Crystal record: Zr5SeO7 (R3m)

This crystal was derived from Zr5S8 (R-3m; itself a constructed crystal) by replacing S by O, then replacing 12.5% of the O by Se in an ordered pattern.

We optimised the atoms and lattice with plane-wave r2SCAN in VASP, keeping the symmetry. For comparison we relaxed it with PBEsol (Quantum ESPRESSO) and the machine-learned potential MACE-MPA-0.

Computing times, on virtual CPUs of a shared Intel Xeon server
Method | k-points | One run
r2SCAN (VASP) | 6×6×6 | not given
PBEsol (Quantum ESPRESSO) | 6×6×6 | 2 min on 6 CPUs
MVS (VASP) | 6×6×6 | not given
MACE-MPA-0 | n/a | under 1 s on 1 CPU
One run is the wall time to compute the 13-atom cell from scratch, at fixed geometry with those k-points, plus any analysis of its bands, orbitals and charges, which differs between methods.

The density of states is a broadened average over interpolated bands, and can be 20% or more from the value at the Fermi level itself.

Trigonal, R3m (No. 160, hexagonal axes), with a = 6.657 Å, c = 14.432 Å
Se 3a (0, 0, 0.2841)
O 3a (0, 0, 0.7514), 9b (0.0110, 0.5055, 0.2363), 9b (0.1527, 0.3055, 0.0947)
Zr 3a (0, 0, 0.9939), 3a (0, 0, 0.4941), 9b (0.3528, 0.1764, 0.1611)

At 0 K, MACE-MPA-0 finds no imaginary vibration at the zone centre. Its r2SCAN energy of mixing from Zr5O8 and Zr5Se8 in the R-3m structure is +68 meV/atom.

Formation energy (eV/atom): r2SCAN gives −2.953, PBEsol gives −2.790, MACE-MPA-0 gives −2.771
Volume per atom (Å³): r2SCAN gives 14.20, PBEsol gives 13.84, MACE-MPA-0 gives 14.50
Bulk modulus (GPa): MACE-MPA-0 gives 120
Density of states within 0.4 eV of E_F (states/eV per atom): r2SCAN gives 0.26, PBEsol gives 0.26

It has no band gap in r2SCAN, and the states at the Fermi level are mainly Zr d.